Relaxed structures from a DFT study of gaseous LaOCl; name: chlorooxolanthanum

They can include metastable forms and fragments. An ion may have rearranged or come apart. Learned potentials proposed many of the starting structures.

The neutral form of LaOCl (1 Cl, 1 La and 1 O atoms, singlet), relaxed in ωB97X-D3(BJ):
3
pbc="F F F"
La -0.008 0.012 0.843
O 1.804 -0.169 0.266
Cl -1.796 0.157 -1.108

The cation of LaOCl (1 Cl, 1 La and 1 O atoms, charge +1, doublet), relaxed in ωB97X-D3(BJ):
3
pbc="F F F"
La -0.095 0.155 0.88
O 1.857 -0.237 0.084
Cl -1.762 0.082 -0.964

The anion of LaOCl (1 Cl, 1 La and 1 O atoms, charge -1, doublet), relaxed in ωB97X-D3(BJ):
3
pbc="F F F"
La 0.071 0.132 0.882
O 1.83 -0.226 0.125
Cl -1.901 0.094 -1.007
